Relaxed surfaces of Fe7Co (Im-3m)

Miller indices refer to the conventional cell with roughly a = 5.7 Å. A slab's termination, or an adsorbate's site, needn't be the most stable one. Unless it was free, the lattice is the bulk crystal's, which may come from another functional.

A (100) slab (3 Co and 21 Fe atoms, net moment 62.4 μB), relaxed in RPBE with the first 12 atoms held:
24
Lattice="5.7526 0 0 0 5.7526 0 0 0 21.3308" pbc="T T F"
Fe 1.429 1.429 5.834
Fe 4.323 1.429 5.834
Fe 1.429 4.323 5.834
Fe 4.323 4.323 5.834
Co 0 0 7.215
Fe 2.876 0 7.222
Fe 0 2.876 7.222
Fe 2.876 2.876 7.199
Fe 1.438 1.438 8.696
Fe 4.314 1.438 8.696
Fe 1.438 4.314 8.696
Fe 4.314 4.314 8.696
Fe 0 0 10.114
Fe 2.876 0 10.144
Fe 0 2.876 10.144
Co 2.876 2.876 10.123
Fe 1.44 1.44 11.605
Fe 4.313 1.44 11.605
Fe 1.44 4.313 11.605
Fe 4.313 4.313 11.605
Co 0 0 12.892
Fe 2.876 0 13.028
Fe 0 2.876 13.028
Fe 2.876 2.876 13.006

A (100) slab with H added as an adsorbate (3 Co, 21 Fe and 1 H atoms, net moment 61.9 μB), relaxed in RPBE with the first 12 atoms held:
25
Lattice="5.7526 0 0 0 5.7526 0 0 0 21.3308" pbc="T T F"
Fe 1.429 1.429 5.834
Fe 4.323 1.429 5.834
Fe 1.429 4.323 5.834
Fe 4.323 4.323 5.834
Co 0 0 7.215
Fe 2.876 0 7.222
Fe 0 2.876 7.222
Fe 2.876 2.876 7.199
Fe 1.438 1.438 8.696
Fe 4.314 1.438 8.696
Fe 1.438 4.314 8.696
Fe 4.314 4.314 8.696
Fe 2.876 0.007 10.142
Fe 0 2.885 10.139
Co 2.876 2.865 10.13
Fe 0 5.737 10.121
Fe 1.414 1.44 11.591
Fe 4.339 1.44 11.591
Fe 1.478 4.315 11.592
Fe 4.275 4.315 11.592
Co 0 5.604 12.909
Fe 0 3.003 13.002
Fe 2.876 0.101 13.056
Fe 2.876 2.761 13.059
H 2.876 1.439 14.148

A (100) slab with H added as an adsorbate (3 Co, 21 Fe and 1 H atoms, net moment 61.8 μB), relaxed in RPBE with the first 12 atoms held:
25
Lattice="5.7526 0 0 0 5.7526 0 0 0 21.3308" pbc="T T F"
Fe 2.876 0 5.797
Fe 0 2.876 5.797
Fe 2.876 2.876 5.819
Co 0 0 5.936
Fe 1.442 1.442 7.222
Fe 4.311 1.442 7.222
Fe 1.442 4.311 7.222
Fe 4.311 4.311 7.222
Fe 0 0 8.696
Fe 2.876 0 8.696
Fe 0 2.876 8.696
Co 2.876 2.876 8.696
Fe 1.443 1.44 10.137
Fe 4.313 1.454 10.131
Fe 1.443 4.312 10.137
Fe 4.313 4.299 10.131
Fe 2.893 0 11.579
Co 5.739 0 11.578
Fe 0.03 2.876 11.606
Fe 2.852 2.876 11.634
Fe 1.433 1.325 13.05
Fe 4.332 1.485 12.961
Fe 4.332 4.267 12.961
Fe 1.433 4.427 13.05
H 1.478 0 14.152

A (100) slab with H added as an adsorbate (3 Co, 21 Fe and 1 H atoms, net moment 61.8 μB), relaxed in RPBE with the first 12 atoms held:
25
Lattice="5.7526 0 0 0 5.7526 0 0 0 21.3308" pbc="T T F"
Fe 2.876 0 5.797
Fe 0 2.876 5.797
Fe 2.876 2.876 5.819
Co 0 0 5.936
Fe 1.442 1.442 7.222
Fe 4.311 1.442 7.222
Fe 1.442 4.311 7.222
Fe 4.311 4.311 7.222
Fe 0 0 8.696
Fe 2.876 0 8.696
Fe 0 2.876 8.696
Co 2.876 2.876 8.696
Fe 1.454 1.449 10.131
Fe 4.298 1.449 10.131
Fe 1.436 4.304 10.13
Fe 4.316 4.304 10.13
Co 0 0.02 11.583
Fe 0 2.857 11.589
Fe 2.876 5.731 11.576
Fe 2.876 2.895 11.664
Fe 1.507 1.385 13.004
Fe 4.246 1.385 13.004
Fe 1.311 4.362 12.992
Fe 4.442 4.362 12.992
H 2.876 2.643 13.41

A (100) slab (3 Co and 21 Fe atoms, net moment 62.1 μB), relaxed in RPBE with the first 12 atoms held:
24
Lattice="5.7526 0 0 0 5.7526 0 0 0 21.3308" pbc="T T F"
Fe 1.429 1.429 5.834
Fe 4.323 1.429 5.834
Fe 1.429 4.323 5.834
Fe 4.323 4.323 5.834
Co 0 0 7.215
Fe 2.876 0 7.222
Fe 0 2.876 7.222
Fe 2.876 2.876 7.199
Fe 1.438 1.438 8.696
Fe 4.314 1.438 8.696
Fe 1.438 4.314 8.696
Fe 4.314 4.314 8.696
Fe 2.876 0.011 10.142
Fe 0 2.881 10.144
Co 2.876 2.869 10.126
Fe 0 5.741 10.121
Fe 1.423 1.442 11.603
Fe 4.33 1.442 11.603
Fe 1.458 4.316 11.594
Fe 4.295 4.316 11.594
Co 0 5.614 12.921
Fe 2.876 0.091 13.023
Fe 2.876 2.837 13.004
Fe 0 2.949 13.029

A (100) slab with N added as an adsorbate (3 Co, 21 Fe and 1 N atoms, net moment 60.8 μB), relaxed in RPBE with the first 12 atoms held:
25
Lattice="5.7526 0 0 0 5.7526 0 0 0 21.3308" pbc="T T F"
Fe 2.876 0 5.797
Fe 0 2.876 5.797
Fe 2.876 2.876 5.819
Co 0 0 5.936
Fe 1.442 1.442 7.222
Fe 4.311 1.442 7.222
Fe 1.442 4.311 7.222
Fe 4.311 4.311 7.222
Fe 0 0 8.696
Fe 2.876 0 8.696
Fe 0 2.876 8.696
Co 2.876 2.876 8.696
Fe 1.458 1.423 10.134
Fe 4.295 1.423 10.134
Fe 1.458 4.329 10.134
Fe 4.295 4.329 10.134
Fe 0 2.877 11.46
Co 0 0 11.601
Fe 2.876 2.877 11.629
Fe 2.876 0 11.663
Fe 1.365 1.496 13.019
Fe 4.388 1.496 13.019
Fe 1.365 4.257 13.019
Fe 4.388 4.257 13.019
N 0 2.877 13.414

A (100) slab with N added as an adsorbate (3 Co, 21 Fe and 1 N atoms, net moment 61.4 μB), relaxed in RPBE with the first 12 atoms held:
25
Lattice="5.7526 0 0 0 5.7526 0 0 0 21.3308" pbc="T T F"
Fe 2.876 0 5.797
Fe 0 2.876 5.797
Fe 2.876 2.876 5.819
Co 0 0 5.936
Fe 1.442 1.442 7.222
Fe 4.311 1.442 7.222
Fe 1.442 4.311 7.222
Fe 4.311 4.311 7.222
Fe 0 0 8.696
Fe 2.876 0 8.696
Fe 0 2.876 8.696
Co 2.876 2.876 8.696
Fe 1.461 1.461 10.142
Fe 4.292 1.461 10.142
Fe 1.461 4.292 10.142
Fe 4.292 4.292 10.142
Co 0 0 11.458
Fe 2.876 0 11.621
Fe 0 2.876 11.621
Fe 2.876 2.876 11.704
Fe 1.365 1.365 13.042
Fe 4.388 1.365 13.042
Fe 1.365 4.388 13.042
Fe 4.388 4.388 13.042
N 0 0 13.463

A (100) slab with N added as an adsorbate (3 Co, 21 Fe and 1 N atoms, net moment 60.9 μB), relaxed in RPBE with the first 12 atoms held:
25
Lattice="5.7526 0 0 0 5.7526 0 0 0 21.3308" pbc="T T F"
Fe 1.429 1.429 5.834
Fe 4.323 1.429 5.834
Fe 1.429 4.323 5.834
Fe 4.323 4.323 5.834
Co 0 0 7.215
Fe 2.876 0 7.222
Fe 0 2.876 7.222
Fe 2.876 2.876 7.199
Fe 1.438 1.438 8.696
Fe 4.314 1.438 8.696
Fe 1.438 4.314 8.696
Fe 4.314 4.314 8.696
Co 2.892 2.892 10.125
Fe 5.733 2.892 10.144
Fe 2.892 5.733 10.144
Fe 5.738 5.738 10.128
Fe 1.436 1.436 11.455
Fe 4.303 1.438 11.606
Fe 1.438 4.303 11.606
Fe 4.322 4.322 11.684
Co 0.066 0.066 12.961
Fe 2.787 0.054 13.045
Fe 0.054 2.787 13.045
Fe 2.8 2.8 13.017
N 1.439 1.439 13.418

A (100) slab (3 Co and 21 Fe atoms, net moment 62.2 μB), relaxed in RPBE with the first 12 atoms held:
24
Lattice="5.7526 0 0 0 5.7526 0 0 0 21.3308" pbc="T T F"
Fe 2.876 0 5.797
Fe 0 2.876 5.797
Fe 2.876 2.876 5.819
Co 0 0 5.936
Fe 1.442 1.442 7.222
Fe 4.311 1.442 7.222
Fe 1.442 4.311 7.222
Fe 4.311 4.311 7.222
Fe 0 0 8.696
Fe 2.876 0 8.696
Fe 0 2.876 8.696
Co 2.876 2.876 8.696
Fe 1.442 1.441 10.129
Fe 4.31 1.441 10.129
Fe 1.442 4.312 10.129
Fe 4.31 4.312 10.129
Co 0 0 11.608
Fe 2.876 0 11.601
Fe 0 2.877 11.602
Fe 2.876 2.877 11.622
Fe 1.43 1.428 12.986
Fe 4.323 1.428 12.986
Fe 1.43 4.325 12.986
Fe 4.323 4.325 12.986
